Relaxed point defects in BaSb2Te4 (Pnma)

Each is one defect in a periodic cell, named by the atoms that it adds and removes. Nearby atoms may have rearranged, and its site needn't be the most stable one. Unless it was free, the lattice is the bulk crystal's, which may come from another functional.

One Sb vacancy (Ba12Sb23Te48), relaxed in r2SCAN+rVV10:
83
Lattice="0 -13.2623 0 -13.8049 0 0 -13.8049 -13.2623 -16.1883" pbc="T T T"
Te -18.956 -25.419 -15.639
Te -18.946 -20.986 -15.634
Te -18.946 -16.591 -15.634
Te -15.147 -25.419 -14.999
Te -15.144 -21.022 -14.981
Te -15.144 -16.554 -14.981
Sb -21.658 -21.004 -14.648
Sb -21.658 -16.572 -14.648
Sb -21.687 -12.157 -14.638
Sb -12.991 -23.213 -14.482
Sb -12.962 -18.788 -14.459
Sb -12.991 -14.364 -14.482
Te -24.803 -20.995 -13.784
Te -24.803 -16.581 -13.784
Te -24.801 -12.157 -13.788
Ba -17.514 -23.209 -13.261
Ba -17.465 -18.788 -13.281
Ba -17.514 -14.367 -13.261
Te -21.132 -23.207 -12.693
Te -21.161 -18.788 -12.676
Te -21.132 -14.37 -12.693
Te -14.207 -18.788 -11.591
Te -14.252 -14.361 -11.606
Te -14.252 -9.954 -11.606
Ba -10.551 -18.788 -10.976
Ba -10.532 -14.334 -10.983
Ba -10.532 -9.981 -10.983
Te -17.885 -20.99 -10.504
Te -17.885 -16.586 -10.504
Te -17.88 -12.157 -10.429
Sb -19.754 -18.788 -9.759
Sb -14.828 -21.016 -9.647
Sb -14.828 -16.561 -9.647
Sb -19.986 -14.236 -9.626
Sb -14.771 -12.157 -9.558
Sb -19.986 -10.079 -9.626
Te -8.235 -16.526 -9.305
Te -8.235 -7.788 -9.305
Te -8.243 -12.157 -9.134
Te -12.047 -16.574 -8.665
Te -12.047 -7.741 -8.665
Te -12.004 -12.157 -8.639
Te -15.559 -18.788 -7.566
Te -15.513 -14.357 -7.538
Te -15.513 -9.957 -7.538
Te -19.384 -18.788 -6.877
Te -19.448 -14.411 -6.798
Te -19.448 -9.903 -6.798
Sb -12.787 -5.526 -6.561
Sb -12.654 -14.427 -6.502
Sb -12.654 -9.887 -6.502
Sb -7.8 -16.489 -6.383
Sb -7.8 -7.825 -6.383
Te -9.723 -14.389 -5.651
Te -9.723 -9.925 -5.651
Te -9.772 -5.526 -5.697
Ba -17.062 -16.572 -5.283
Ba -17.092 -12.157 -5.286
Ba -17.062 -7.742 -5.283
Te -13.406 -16.604 -4.607
Te -13.324 -12.157 -4.602
Te -13.406 -7.71 -4.607
Te -6.481 -12.157 -3.612
Te -6.462 -7.752 -3.529
Te -6.462 -3.3 -3.529
Ba -10.069 -12.157 -2.991
Ba -10.166 -7.729 -2.935
Ba -10.166 -3.323 -2.935
Te -2.822 -14.342 -2.457
Te -2.822 -9.972 -2.457
Te -2.808 -5.526 -2.419
Sb -14.62 -12.157 -1.752
Sb -14.659 -7.748 -1.703
Sb -14.659 -3.304 -1.703
Sb -5.957 -14.282 -1.647
Sb -5.957 -10.032 -1.647
Sb -5.933 -5.526 -1.511
Te -12.473 -9.969 -1.221
Te -12.516 -5.526 -1.21
Te -12.473 -1.083 -1.221
Te -8.66 -9.953 -0.6
Te -8.667 -5.526 -0.577
Te -8.66 -1.099 -0.6
